Relaxed structures from a DFT study of Al in place of Hf paired with a vacancy of O at the 180° domain wall on (100) in polar orthorhombic (Pca21) Hf0.5Zr0.5O2

They can include metastable forms and reference structures, such as a clean host or a free molecule. Learned potentials proposed many of the starting structures, and made any amorphous part.

The defect with the wall at one place (AlHf31O127Zr32, charge +1), relaxed in r2SCAN+rVV10:
191
Lattice="5.0629 5.039 0 -5.0629 5.039 0 -0.0854 -0.0874 41.9046" pbc="T T T"
Hf 0.054 4.98 0.163
Hf 0.056 10.018 0.162
O -2.883 5.825 0.572
O 2.174 5.827 0.573
O -1.277 3.47 1.237
O -1.277 8.509 1.24
O 1.237 3.633 1.351
O 1.237 8.672 1.35
O -0.528 0.843 1.907
O -0.527 5.881 1.91
Zr -2.464 4.939 2.446
Zr 2.598 4.939 2.446
Hf 0.026 2.604 2.778
Hf 0.026 7.643 2.779
O -3.148 6.687 3.218
O 1.915 6.687 3.219
O -1.211 3.974 3.845
O 3.852 3.975 3.845
O -3.761 3.959 3.986
O 1.302 3.959 3.986
O -0.633 1.594 4.506
O -0.633 6.633 4.507
Zr -2.49 2.584 5.059
Zr 2.572 2.585 5.059
Hf 0.044 4.926 5.398
Hf 0.044 9.965 5.398
O -3.176 5.898 5.877
O 1.887 5.897 5.877
O -1.212 3.55 6.452
O -1.212 8.589 6.452
O 1.303 3.554 6.619
O 1.303 8.593 6.619
O -0.638 0.881 7.137
O -0.637 5.92 7.137
Zr -2.484 4.921 7.685
Zr 2.579 4.921 7.685
Hf 0.046 2.58 8.021
Hf 0.046 7.619 8.021
O -3.178 6.641 8.513
O 1.885 6.641 8.513
O -1.211 3.941 9.079
O 3.852 3.941 9.079
O -3.756 3.945 9.246
O 1.306 3.945 9.246
O -0.63 1.571 9.772
O -0.63 6.61 9.772
Zr -2.485 2.562 10.307
Zr -2.485 7.6 10.307
Hf 0.05 4.906 10.646
Hf 0.05 9.945 10.646
O -3.166 5.872 11.142
O 1.897 5.872 11.142
O -1.207 3.535 11.707
O -1.207 8.574 11.707
O 1.307 3.525 11.863
O 1.307 8.563 11.863
O -0.613 0.849 12.422
O -0.613 5.888 12.422
Zr -2.48 4.898 12.93
Zr 2.583 4.898 12.93
Hf 0.059 2.564 13.268
Hf 0.058 7.603 13.268
O -3.133 6.651 13.747
O 1.929 6.651 13.748
O -1.216 3.901 14.344
O 3.847 3.901 14.344
O -3.763 3.953 14.459
O 1.301 3.953 14.459
O -0.514 1.599 15.103
O -0.515 6.638 15.104
Zr -2.489 2.534 15.541
Zr -2.49 7.573 15.542
Hf 0.082 4.867 15.874
Hf 0.08 9.906 15.873
O -2.861 5.716 16.267
O 2.204 5.715 16.267
O 1.214 3.305 17.028
O -1.302 3.633 17.024
O 1.214 8.344 17.028
O -1.302 8.671 17.026
O 0.199 0.696 17.755
O 0.202 5.736 17.755
Zr -2.7 4.869 18.155
Zr 2.365 4.872 18.156
Hf -0.136 2.538 18.483
Hf -0.134 7.577 18.485
O -2.102 6.662 18.913
O 2.961 6.665 18.91
O -3.926 3.941 19.591
O 1.137 3.939 19.59
O -1.384 3.897 19.717
O 3.681 3.893 19.721
O 0.507 1.577 20.268
O 0.505 6.616 20.268
Zr 2.396 2.53 20.757
Zr 2.395 7.571 20.762
Hf -0.122 4.872 21.095
Hf -0.121 9.916 21.103
O 3.084 5.838 21.597
O -1.966 5.85 21.61
O 1.143 3.504 22.189
O 1.138 8.542 22.186
O -1.373 3.497 22.352
O -1.382 8.542 22.364
O 0.578 0.834 22.869
O 0.573 5.863 22.865
Zr -2.639 4.873 23.389
Zr 2.411 4.868 23.383
Hf -0.081 2.549 23.724
Hf -0.104 7.569 23.719
O 3.168 6.564 24.244
O -1.925 6.567 24.3
O -3.9 3.875 24.794
O 1.173 3.886 24.823
O -1.354 3.911 24.98
O 3.705 3.869 25.012
O 0.611 1.512 25.489
O 0.625 6.55 25.451
Zr 2.445 2.509 26.048
Zr 2.47 7.504 25.965
Hf -0.096 9.893 26.338
Hf -0.068 4.903 26.381
O 3.155 5.77 26.888
O -1.892 5.874 27.015
O 1.191 3.546 27.442
O 1.202 8.528 27.378
O -1.351 3.437 27.537
O -1.243 8.421 27.763
O 0.66 0.884 28.048
O 0.624 5.986 28.069
Zr -2.719 4.723 28.535
Zr 2.442 4.846 28.675
Al 0.138 7.597 28.804
Hf -0.116 2.528 28.957
O 3.189 6.568 29.522
O 0.996 8.895 29.88
O 1.033 3.928 30.044
O -1.497 4.004 30.125
O 3.526 3.774 30.261
O 0.412 6.633 30.508
O 0.719 1.471 30.595
Zr 2.273 7.628 31.219
Zr 2.248 2.688 31.433
Hf 4.816 4.914 31.505
Hf -0.213 5.018 31.535
O 3.009 5.927 32.042
O -2 5.97 31.968
O 1.014 8.659 32.554
O 1.007 3.653 32.678
O -1.498 3.596 32.756
O 3.581 3.648 32.872
O 0.5 0.979 33.22
O 0.506 6.037 33.238
Zr -2.755 4.972 33.834
Zr 2.317 5.01 33.918
Hf -0.223 2.634 34.211
Hf -0.215 7.673 34.217
O -2.049 6.686 34.646
O 3.028 6.71 34.684
O -4.012 4.003 35.213
O 1.043 4.003 35.253
O -1.47 4.011 35.4
O 3.592 3.993 35.444
O 0.474 1.619 35.914
O 0.485 6.658 35.918
Zr -2.733 2.639 36.505
Zr 2.323 2.62 36.503
Hf -0.201 4.965 36.839
Hf 4.857 4.971 36.843
O -2.046 5.934 37.299
O 3.017 5.943 37.304
O 1.06 3.596 37.876
O 1.058 8.643 37.867
O -1.458 3.583 38.014
O 3.601 3.584 38.025
O 0.446 0.902 38.592
O 0.444 5.94 38.59
Zr -2.704 4.957 39.124
Zr 2.359 4.956 39.124
Hf -0.224 2.625 39.46
Hf -0.227 7.663 39.458
O -2.177 6.757 39.893
O 2.889 6.758 39.895
O -3.915 3.896 40.511
O 1.148 3.898 40.515
O -1.371 4.116 40.617
O 3.691 4.115 40.622
O 0.121 1.698 41.249
O 0.114 6.738 41.25
Zr -2.702 2.563 41.742
Zr 2.362 2.563 41.743

The defect with the wall at one place (AlHf31O127Zr32, charge +1), relaxed in r2SCAN+rVV10:
191
Lattice="5.0629 5.039 0 -5.0629 5.039 0 -0.0854 -0.0874 41.9046" pbc="T T T"
Hf 0.092 4.926 0.159
Hf 0.09 9.964 0.159
O -2.843 5.771 0.6
O 2.221 5.77 0.599
O -1.254 3.41 1.265
O -1.253 8.448 1.264
O 1.263 3.579 1.377
O 1.263 8.618 1.378
O -0.495 0.781 1.936
O -0.495 5.82 1.935
Zr -2.44 4.885 2.439
Zr 2.623 4.887 2.44
Hf 0.041 2.553 2.771
Hf 0.043 7.591 2.774
O -3.136 6.628 3.25
O 1.933 6.633 3.249
O -1.2 3.916 3.869
O 3.865 3.918 3.865
O -3.749 3.91 4.018
O 1.311 3.909 4.013
O -0.627 1.546 4.533
O -0.629 6.579 4.531
Zr -2.488 7.564 5.047
Zr -2.484 2.529 5.055
Hf 0.038 4.867 5.395
Hf 0.046 9.919 5.396
O -3.184 5.856 5.923
O 1.871 5.851 5.906
O -1.219 3.505 6.482
O -1.22 8.549 6.461
O 1.296 3.49 6.65
O 1.299 8.547 6.654
O -0.659 0.838 7.163
O -0.663 5.877 7.157
Zr -2.493 4.876 7.693
Zr 2.562 4.869 7.668
Hf 0.023 2.536 8.037
Hf 0.012 7.584 7.997
O 1.834 6.584 8.532
O -3.229 6.559 8.598
O -1.236 3.883 9.117
O 3.825 3.883 9.07
O -3.78 3.909 9.3
O 1.288 3.908 9.269
O -0.685 1.511 9.807
O -0.676 6.57 9.766
Zr 2.551 2.542 10.311
Zr 2.509 7.499 10.269
Hf 0.038 4.927 10.655
Hf -0.005 9.877 10.665
O 1.884 5.792 11.162
O -3.218 5.869 11.358
O -1.305 8.622 11.644
O -1.312 3.519 11.731
O 1.241 3.425 11.893
O 1.197 8.373 11.921
O -0.588 0.831 12.447
O -0.586 5.917 12.403
Zr -2.538 4.7 12.861
Zr 2.634 4.77 12.947
Hf -0.109 2.616 13.22
Al 0.365 7.244 13.262
O 1.962 6.532 13.785
O -1.201 4.007 14.324
O 1.366 3.569 14.442
O -3.766 3.879 14.408
O 3.804 4.114 14.502
O -0.53 6.688 14.855
O -0.564 1.644 14.994
Zr -2.455 2.588 15.567
Zr -2.23 7.692 15.69
Hf -4.966 4.964 15.841
Hf 0.13 4.936 15.852
O -3.083 5.908 16.112
O 1.927 5.901 16.363
O -1.129 3.594 16.907
O -1.101 8.646 17.042
O -3.679 3.603 17.083
O 1.39 3.621 17.119
O -0.621 6.013 17.486
O -0.574 0.937 17.588
Zr -2.41 4.953 18.14
Zr 2.648 4.976 18.218
Hf 0.11 2.62 18.492
Hf 0.118 7.666 18.544
O -3.102 6.682 18.914
O 1.935 6.688 18.981
O -1.156 4.002 19.518
O 3.916 3.995 19.586
O -3.698 3.988 19.714
O 1.365 3.974 19.733
O -0.577 1.622 20.22
O -0.592 6.632 20.199
Zr -2.426 2.618 20.809
Zr -2.433 7.647 20.807
Hf -4.967 4.96 21.143
Hf 0.102 4.953 21.142
O -3.126 5.928 21.595
O 1.934 5.934 21.602
O -1.159 3.586 22.168
O -1.164 8.613 22.179
O 1.352 3.586 22.347
O 1.353 8.627 22.343
O -0.592 0.916 22.858
O -0.589 5.956 22.853
Zr -2.441 4.955 23.433
Zr 2.62 4.953 23.434
Hf 0.093 2.611 23.769
Hf 0.092 7.651 23.767
O -3.13 6.679 24.228
O 1.933 6.679 24.23
O -1.172 3.976 24.8
O 3.891 3.978 24.806
O -3.72 3.982 24.962
O 1.342 3.98 24.964
O -0.579 1.615 25.507
O -0.582 6.652 25.505
Zr -2.451 2.603 26.055
Zr 2.612 2.603 26.057
Hf -4.977 4.942 26.391
Hf 0.086 4.942 26.391
O -3.105 5.887 26.838
O 1.957 5.887 26.839
O -1.19 3.591 27.436
O -1.19 8.629 27.437
O 1.323 3.546 27.559
O 1.323 8.585 27.558
O -0.499 0.856 28.191
O -0.499 5.895 28.191
Zr -2.472 4.948 28.669
Zr 2.591 4.948 28.669
Hf 0.106 2.619 28.995
Hf 0.106 7.658 28.996
O -2.857 6.802 29.36
O 2.206 6.803 29.36
O -1.292 3.839 30.113
O 3.771 3.839 30.114
O -3.838 4.168 30.13
O 1.225 4.168 30.131
O 0.2 1.729 30.847
O 0.2 6.768 30.847
Zr -2.687 2.591 31.282
Zr 2.376 2.591 31.282
Hf -0.134 4.928 31.606
Hf 4.929 4.928 31.606
O -2.105 5.829 32.001
O 2.957 5.829 32.001
O 1.132 3.51 32.69
O 1.132 8.549 32.69
O -1.385 3.56 32.804
O -1.385 8.599 32.804
O 0.496 0.836 33.367
O 0.495 5.875 33.367
Zr -2.678 4.907 33.883
Zr 2.384 4.907 33.883
Hf -0.141 2.574 34.22
Hf -0.141 7.612 34.22
O -2.005 6.648 34.68
O 3.058 6.648 34.68
O -3.944 3.94 35.288
O 1.119 3.94 35.288
O -1.399 3.94 35.433
O 3.664 3.94 35.433
O 0.522 1.575 35.977
O 0.522 6.614 35.977
Zr -2.675 2.56 36.5
Zr 2.388 2.56 36.5
Hf -0.138 4.899 36.844
Hf 4.925 4.899 36.844
O -1.997 5.863 37.327
O 3.066 5.863 37.327
O 1.119 3.533 37.91
O 1.119 8.572 37.91
O -1.403 3.512 38.037
O -1.403 8.551 38.037
O 0.493 0.829 38.631
O 0.493 5.868 38.631
Zr -2.652 4.892 39.117
Zr 2.41 4.892 39.117
Hf -0.171 2.562 39.456
Hf -0.17 7.602 39.456
O -2.124 6.694 39.924
O 2.938 6.694 39.923
O -3.874 3.845 40.542
O 1.189 3.844 40.541
O -1.331 4.051 40.643
O 3.731 4.051 40.643
O 0.173 1.648 41.279
O 0.175 6.687 41.279
Zr -2.668 2.508 41.733
Zr 2.396 2.509 41.734

The defect with the wall at one place (AlHf31O127Zr32, charge +1), relaxed in r2SCAN+rVV10:
191
Lattice="5.0629 5.039 0 -5.0629 5.039 0 -0.0854 -0.0874 41.9046" pbc="T T T"
Hf -4.984 4.962 0.164
Hf 0.078 4.962 0.164
O -2.859 5.809 0.586
O 2.203 5.809 0.586
O -1.255 3.45 1.25
O -1.255 8.489 1.25
O 1.26 3.615 1.362
O 1.26 8.654 1.362
O -0.502 0.822 1.921
O -0.502 5.861 1.922
Zr -2.44 4.92 2.446
Zr 2.623 4.92 2.446
Hf 0.05 2.585 2.779
Hf 0.05 7.624 2.779
O -3.123 6.667 3.232
O 1.939 6.667 3.232
O -1.186 3.954 3.856
O 3.877 3.954 3.856
O -3.736 3.941 3.997
O 1.326 3.941 3.997
O -0.607 1.575 4.52
O -0.607 6.614 4.52
Zr -2.465 2.564 5.059
Zr -2.465 7.603 5.059
Hf 0.069 4.906 5.399
Hf 0.069 9.945 5.399
O -3.15 5.878 5.891
O 1.913 5.877 5.891
O -1.186 3.531 6.463
O -1.186 8.57 6.463
O 1.329 3.532 6.629
O 1.329 8.571 6.629
O -0.611 0.86 7.151
O -0.611 5.899 7.151
Zr -2.458 4.901 7.684
Zr 2.605 4.901 7.684
Hf 0.072 2.561 8.021
Hf 0.072 7.599 8.021
O -3.152 6.62 8.527
O 1.911 6.62 8.526
O -1.184 3.92 9.089
O 3.879 3.92 9.089
O -3.729 3.926 9.255
O 1.333 3.926 9.255
O -0.602 1.552 9.785
O -0.602 6.591 9.786
Zr -2.458 2.54 10.306
Zr -2.458 7.579 10.307
Hf 0.077 4.884 10.646
Hf 0.076 9.923 10.646
O -3.139 5.852 11.155
O 1.924 5.851 11.155
O -1.179 3.515 11.718
O -1.179 8.554 11.719
O 1.334 3.501 11.872
O 1.336 8.541 11.871
O -0.585 0.826 12.435
O -0.585 5.867 12.436
Zr -2.453 4.876 12.927
Zr 2.61 4.877 12.929
Hf 0.085 2.544 13.268
Hf 0.087 7.585 13.267
O -3.106 6.629 13.761
O 1.958 6.63 13.759
O -1.189 3.877 14.353
O 3.876 3.882 14.358
O -3.733 3.936 14.47
O 1.326 3.933 14.468
O -0.485 1.575 15.117
O -0.483 6.623 15.111
Zr -2.463 2.508 15.544
Zr -2.458 7.552 15.535
Hf 0.094 4.845 15.869
Hf 0.114 9.885 15.879
O -2.803 5.695 16.282
O 2.219 5.693 16.284
O 1.246 3.283 17.038
O -1.272 3.595 17.033
O 1.242 8.318 17.037
O -1.279 8.654 17.045
O 0.257 0.678 17.764
O 0.207 5.707 17.758
Zr -2.663 4.844 18.162
Zr 2.374 4.832 18.153
Hf -0.091 2.521 18.487
Hf -0.114 7.553 18.482
O 3.019 6.621 18.912
O -2.076 6.627 18.977
O -3.897 3.905 19.594
O 1.167 3.913 19.614
O -1.355 3.889 19.721
O 3.702 3.852 19.752
O 0.557 6.585 20.236
O 0.532 1.547 20.28
Zr 2.448 7.504 20.713
Zr 2.419 2.514 20.798
Hf -0.085 4.894 21.134
Hf -0.113 9.882 21.096
O 3.109 5.749 21.611
O -1.938 5.855 21.73
O 1.174 3.532 22.21
O 1.188 8.507 22.151
O -1.366 3.436 22.284
O -1.26 8.417 22.511
O 0.629 0.866 22.811
O 0.582 5.966 22.833
Zr -2.734 4.718 23.286
Zr 2.422 4.842 23.426
Al 0.125 7.593 23.558
Hf -0.132 2.526 23.709
O 3.162 6.571 24.259
O 0.983 8.898 24.641
O 1.02 3.929 24.8
O -1.509 4.001 24.876
O 3.512 3.773 25.01
O 0.699 1.476 25.348
O 0.4 6.637 25.263
Zr 2.261 7.628 25.97
Zr 2.235 2.688 26.184
Hf 4.806 4.911 26.255
Hf -0.224 5.018 26.285
O -2.013 5.97 26.715
O 3.001 5.928 26.79
O 1.004 8.658 27.309
O 0.995 3.654 27.43
O -1.508 3.6 27.511
O 3.569 3.649 27.625
O 0.494 0.979 27.968
O 0.499 6.037 27.986
Zr -2.766 4.974 28.587
Zr 2.305 5.013 28.669
Hf -0.231 2.635 28.96
Hf -0.222 7.674 28.966
O -2.051 6.683 29.399
O 3.025 6.707 29.436
O -4.021 4.005 29.964
O 1.034 4.004 30.003
O -1.479 4.005 30.161
O 3.582 3.988 30.204
O 0.477 1.616 30.653
O 0.489 6.654 30.657
Zr -2.739 2.637 31.261
Zr 2.315 2.618 31.258
Hf -0.208 4.968 31.587
Hf 4.85 4.974 31.591
O -2.037 5.946 32.055
O 3.026 5.955 32.06
O 1.05 3.594 32.623
O 1.048 8.64 32.613
O -1.463 3.601 32.798
O 3.598 3.603 32.809
O 0.491 0.935 33.301
O 0.488 5.972 33.3
Zr -2.73 4.968 33.885
Zr 2.332 4.967 33.885
Hf -0.198 2.623 34.219
Hf -0.201 7.661 34.217
O -2.03 6.683 34.688
O 3.035 6.684 34.689
O -3.998 3.984 35.25
O 1.065 3.985 35.255
O -1.451 3.99 35.423
O 3.612 3.988 35.428
O 0.491 1.612 35.943
O 0.49 6.652 35.944
Zr -2.717 2.607 36.506
Zr 2.346 2.608 36.508
Hf -0.182 4.951 36.845
Hf 4.881 4.95 36.845
O -2.028 5.916 37.316
O 3.034 5.916 37.317
O 1.08 3.583 37.889
O 1.08 8.622 37.887
O -1.438 3.562 38.026
O -1.439 8.601 38.028
O 0.465 0.881 38.607
O 0.465 5.92 38.608
Zr -2.682 4.937 39.125
Zr 2.381 4.938 39.125
Hf -0.201 2.608 39.46
Hf -0.201 7.646 39.461
O -2.151 6.738 39.907
O 2.912 6.739 39.907
O -3.893 3.88 40.527
O 1.17 3.88 40.527
O -1.35 4.096 40.63
O 3.713 4.096 40.631
O 0.145 1.683 41.262
O 0.145 6.721 41.262
Zr -2.679 2.546 41.743
Zr 2.384 2.546 41.743

The defect with the wall at one place (AlHf31O127Zr32, charge +1), relaxed in r2SCAN+rVV10:
191
Lattice="5.0629 5.039 0 -5.0629 5.039 0 -0.0854 -0.0874 41.9046" pbc="T T T"
Hf -4.972 4.962 0.162
Hf 0.091 4.962 0.162
O -2.845 5.811 0.581
O 2.217 5.811 0.581
O -1.243 3.456 1.248
O -1.243 8.495 1.248
O 1.272 3.62 1.36
O 1.272 8.659 1.36
O -0.49 0.829 1.918
O -0.49 5.868 1.919
Zr -2.431 4.931 2.443
Zr 2.632 4.931 2.443
Hf 0.058 2.594 2.776
Hf 0.058 7.633 2.776
O -3.116 6.679 3.229
O 1.947 6.679 3.229
O -1.18 3.967 3.852
O 3.883 3.967 3.852
O -3.731 3.955 3.995
O 1.332 3.955 3.995
O -0.605 1.591 4.516
O -0.605 6.63 4.516
Zr -2.461 2.582 5.056
Zr -2.461 7.621 5.056
Hf 0.071 4.923 5.396
Hf 0.071 9.962 5.396
O -3.152 5.899 5.887
O 1.911 5.899 5.887
O -1.187 3.554 6.459
O -1.187 8.593 6.459
O 1.329 3.556 6.628
O 1.329 8.595 6.628
O -0.615 0.885 7.144
O -0.615 5.924 7.144
Zr -2.462 4.93 7.682
Zr 2.601 4.93 7.682
Hf 0.066 2.587 8.018
Hf 0.065 7.625 8.017
O -3.162 6.646 8.526
O 1.901 6.646 8.525
O -1.191 3.95 9.084
O 3.872 3.95 9.084
O -3.737 3.954 9.258
O 1.326 3.954 9.258
O -0.622 1.581 9.773
O -0.621 6.62 9.773
Zr -2.467 2.574 10.305
Zr -2.467 7.614 10.306
Hf 0.062 4.92 10.642
Hf 0.061 9.959 10.641
O -3.167 5.899 11.159
O 1.896 5.898 11.159
O -1.194 3.555 11.712
O -1.194 8.595 11.712
O 1.322 3.547 11.886
O 1.322 8.586 11.886
O -0.625 0.882 12.405
O -0.625 5.922 12.406
Zr -2.472 4.925 12.929
Zr 2.592 4.927 12.93
Hf 0.058 2.584 13.266
Hf 0.06 7.623 13.267
O -3.172 6.639 13.792
O 1.894 6.644 13.789
O -1.2 3.942 14.344
O 3.865 3.943 14.342
O -3.743 3.958 14.512
O 1.317 3.955 14.51
O -0.624 1.581 15.041
O -0.626 6.615 15.039
Zr -2.474 7.608 15.545
Zr -2.473 2.571 15.553
Hf -5.008 4.919 15.896
Hf 0.047 4.91 15.892
O -3.171 5.897 16.435
O 1.889 5.883 16.413
O -1.202 3.551 16.983
O -1.202 8.593 16.972
O 1.324 3.516 17.117
O 1.323 8.568 17.115
O -0.597 0.854 17.696
O -0.607 5.893 17.69
Zr -2.503 4.91 18.183
Zr 2.562 4.899 18.157
Hf 0.078 2.592 18.521
Hf 0.074 7.618 18.496
O 2.001 6.686 18.992
O -3.066 6.674 19.096
O -1.28 3.878 19.615
O 3.78 3.856 19.598
O -3.816 4.052 19.741
O 1.242 4.061 19.735
O -0.39 1.636 20.308
O -0.33 6.703 20.306
Zr -2.433 2.456 20.74
Zr -2.44 7.597 20.82
Hf -0.141 9.873 21.12
Hf -0.081 4.903 21.163
O 2.857 5.596 21.587
O -2.134 5.818 21.788
O 1.307 8.338 22.22
O 1.272 3.36 22.273
O -1.259 3.499 22.286
O -1.154 8.452 22.484
O 0.512 0.76 22.8
O 0.494 5.884 22.861
Zr -2.744 4.667 23.317
Zr 2.419 4.785 23.449
Al 0.174 7.547 23.569
Hf -0.094 2.489 23.711
O 3.165 6.547 24.222
O 0.982 8.866 24.68
O 1.034 3.891 24.833
O -1.486 3.942 24.892
O 3.538 3.683 24.991
O 0.768 1.409 25.312
O 0.47 6.586 25.273
Zr 2.296 7.575 25.975
Zr 2.263 2.633 26.191
Hf 4.85 4.85 26.251
Hf -0.188 4.97 26.293
O -1.968 5.926 26.723
O 3.051 5.875 26.772
O 1.045 8.614 27.321
O 1.034 3.612 27.439
O -1.469 3.559 27.521
O 3.611 3.606 27.62
O 0.54 0.948 27.947
O 0.545 5.999 27.987
Zr -2.726 4.934 28.589
Zr 2.347 4.971 28.666
Hf -0.191 2.595 28.961
Hf -0.182 7.634 28.967
O -2.013 6.646 29.4
O 3.063 6.667 29.433
O -3.985 3.972 29.966
O 1.072 3.971 30.004
O -1.44 3.967 30.163
O 3.621 3.953 30.201
O 0.517 1.578 30.649
O 0.526 6.621 30.659
Zr -2.704 2.606 31.261
Zr 2.351 2.588 31.258
Hf -0.174 4.936 31.588
Hf 4.885 4.941 31.591
O -2.002 5.916 32.055
O 3.061 5.925 32.059
O 1.084 3.565 32.622
O 1.083 8.611 32.613
O -1.43 3.574 32.798
O -1.432 8.614 32.808
O 0.522 0.91 33.3
O 0.52 5.946 33.3
Zr -2.698 4.944 33.884
Zr 2.364 4.943 33.884
Hf -0.168 2.598 34.218
Hf -0.17 7.636 34.216
O -2.002 6.662 34.688
O 3.062 6.662 34.688
O -3.97 3.964 35.249
O 1.093 3.965 35.253
O -1.422 3.969 35.422
O 3.64 3.968 35.425
O 0.519 1.594 35.943
O 0.518 6.633 35.944
Zr -2.692 2.593 36.505
Zr 2.371 2.594 36.507
Hf -0.158 4.934 36.844
Hf 4.904 4.934 36.844
O -2.005 5.902 37.315
O 3.058 5.902 37.315
O 1.103 3.571 37.888
O 1.103 8.61 37.886
O -1.417 3.55 38.025
O -1.417 8.589 38.027
O 0.484 0.87 38.607
O 0.484 5.909 38.607
Zr -2.663 4.93 39.123
Zr 2.401 4.931 39.124
Hf -0.182 2.599 39.459
Hf -0.182 7.638 39.459
O -2.136 6.734 39.905
O 2.927 6.734 39.905
O -3.877 3.878 40.525
O 1.186 3.878 40.526
O -1.333 4.092 40.627
O 3.73 4.092 40.628
O 0.158 1.682 41.262
O 0.157 6.721 41.262
Zr -2.663 2.548 41.74
Zr 2.4 2.548 41.74

The defect with the wall at one place (AlHf31O127Zr32, charge +1), relaxed in r2SCAN+rVV10:
191
Lattice="5.0629 5.039 0 -5.0629 5.039 0 -0.0854 -0.0874 41.9046" pbc="T T T"
Hf -4.932 4.948 0.153
Hf 0.131 4.948 0.153
O -2.812 5.788 0.576
O 2.251 5.788 0.576
O -1.216 3.43 1.242
O -1.216 8.469 1.242
O 1.299 3.597 1.355
O 1.299 8.636 1.355
O -0.465 0.802 1.91
O -0.465 5.841 1.91
Zr -2.407 4.902 2.436
Zr 2.656 4.902 2.436
Hf 0.076 2.568 2.769
Hf 0.076 7.607 2.769
O -3.101 6.647 3.223
O 1.962 6.647 3.223
O -1.168 3.932 3.849
O 3.895 3.932 3.848
O -3.719 3.922 3.994
O 1.344 3.922 3.994
O -0.596 1.555 4.509
O -0.596 6.594 4.509
Zr -2.456 2.541 5.05
Zr -2.456 7.58 5.05
Hf 0.072 4.884 5.391
Hf 0.072 9.923 5.391
O -3.154 5.861 5.885
O 1.909 5.862 5.885
O -1.192 3.513 6.456
O -1.192 8.552 6.456
O 1.323 3.514 6.63
O 1.323 8.553 6.63
O -0.627 0.842 7.14
O -0.627 5.88 7.14
Zr -2.473 4.885 7.679
Zr 2.59 4.885 7.679
Hf 0.05 2.542 8.014
Hf 0.05 7.581 8.014
O -3.186 6.593 8.525
O 1.877 6.593 8.525
O -1.215 3.896 9.083
O 3.848 3.896 9.083
O -3.76 3.901 9.265
O 1.302 3.901 9.265
O -0.651 1.526 9.77
O -0.651 6.565 9.77
Zr -2.498 2.515 10.306
Zr -2.498 7.554 10.306
Hf 0.026 4.863 10.641
Hf 0.026 9.902 10.641
O -3.208 5.843 11.163
O 1.854 5.844 11.164
O -1.235 3.498 11.713
O -1.235 8.537 11.71
O 1.278 3.489 11.898
O 1.279 8.528 11.898
O -0.677 0.824 12.405
O -0.678 5.861 12.405
Zr -2.518 4.865 12.933
Zr 2.545 4.864 12.933
Hf 0.005 2.521 13.269
Hf 0.006 7.557 13.269
O -3.236 6.57 13.796
O 1.83 6.568 13.801
O -1.259 3.869 14.345
O 3.805 3.869 14.336
O -3.805 3.882 14.531
O 1.258 3.887 14.532
O -0.698 1.501 15.045
O -0.695 6.54 15.044
Zr -2.542 2.495 15.562
Zr -2.542 7.534 15.56
Hf -0.018 4.837 15.903
Hf -0.013 9.878 15.893
O -3.246 5.819 16.431
O 1.803 5.834 16.453
O -1.279 3.479 16.975
O -1.275 8.523 16.951
O 1.228 3.457 17.154
O 1.24 8.501 17.161
O -0.707 0.798 17.702
O -0.718 5.832 17.706
Zr 2.513 4.837 18.188
Zr -2.567 4.855 18.193
Hf -0.038 2.497 18.528
Hf -0.012 7.534 18.524
O 1.798 6.523 19.142
O -3.303 6.557 19.069
O 3.784 3.815 19.548
O -1.299 3.835 19.599
O 1.243 3.876 19.74
O -3.828 3.847 19.754
O -0.645 6.571 20.407
O -0.796 1.529 20.455
Zr -2.502 7.532 20.85
Zr 2.399 7.552 20.899
Hf -0.008 4.766 21.034
Hf 0.065 9.916 21.122
O -3.01 5.661 21.468
O 1.617 5.838 21.839
O 3.653 3.85 22.128
O 1.158 3.321 22.28
O -1.355 3.764 22.292
O 1.057 8.322 22.438
O 0.186 0.729 23.013
Zr 2.504 4.883 23.435
Zr -2.764 5.007 23.423
Hf -0.137 2.586 23.726
O -1.54 6.591 23.666
Al -0.077 7.783 23.904
O 3.07 6.695 24.114
O 1.194 4.023 24.762
O 3.783 3.821 24.887
O -1.34 3.927 24.939
O -3.905 4.016 24.863
O 0.613 6.637 25.198
O 0.756 1.595 25.362
Zr -2.65 2.615 25.962
Zr 2.444 2.66 26.045
Hf -0.076 5.004 26.261
Hf -0.047 9.997 26.332
O 3.167 5.919 26.729
O -1.892 5.963 26.705
O 1.185 3.612 27.348
O 1.177 8.623 27.39
O -1.326 3.629 27.534
O -1.328 8.66 27.548
O 0.648 0.958 27.999
O 0.639 6.011 27.958
Zr -2.593 4.957 28.611
Zr 2.457 4.987 28.608
Hf -0.074 2.637 28.936
Hf -0.062 7.668 28.953
O -1.893 6.678 29.395
O 3.164 6.692 29.398
O -3.87 4.005 29.985
O 1.185 4.002 29.962
O -1.328 3.984 30.162
O 3.732 3.985 30.159
O 0.615 1.618 30.649
O 0.632 6.644 30.641
Zr -2.599 2.618 31.245
Zr 2.458 2.613 31.233
Hf -0.072 4.963 31.573
Hf 4.99 4.965 31.572
O -1.905 5.937 32.041
O 3.157 5.936 32.043
O 1.181 3.586 32.599
O 1.18 8.623 32.605
O -1.333 3.592 32.787
O -1.334 8.629 32.785
O 0.614 0.922 33.291
O 0.613 5.961 33.289
Zr 2.453 4.95 33.866
Zr -2.61 4.952 33.868
Hf -0.084 2.608 34.202
Hf -0.085 7.648 34.2
O -1.919 6.671 34.676
O 3.145 6.671 34.675
O -3.89 3.972 35.238
O 1.173 3.971 35.236
O -1.344 3.974 35.411
O 3.719 3.975 35.41
O 0.592 1.599 35.934
O 0.592 6.638 35.934
Zr -2.62 2.595 36.49
Zr 2.443 2.596 36.49
Hf -0.089 4.939 36.831
Hf -0.089 9.978 36.831
O -1.939 5.902 37.307
O 3.123 5.902 37.307
O 1.166 3.569 37.873
O 1.166 8.607 37.874
O -1.355 3.549 38.015
O -1.355 8.588 38.015
O 0.545 0.867 38.6
O 0.544 5.905 38.6
Zr -2.607 4.921 39.111
Zr 2.456 4.921 39.111
Hf -0.131 2.592 39.448
Hf -0.13 7.63 39.448
O -2.082 6.723 39.9
O 2.981 6.723 39.9
O -3.831 3.867 40.514
O 1.232 3.867 40.514
O -1.288 4.079 40.621
O 3.775 4.079 40.62
O 0.212 1.669 41.253
O 0.212 6.708 41.253
Zr -2.631 2.527 41.729
Zr 2.432 2.527 41.729
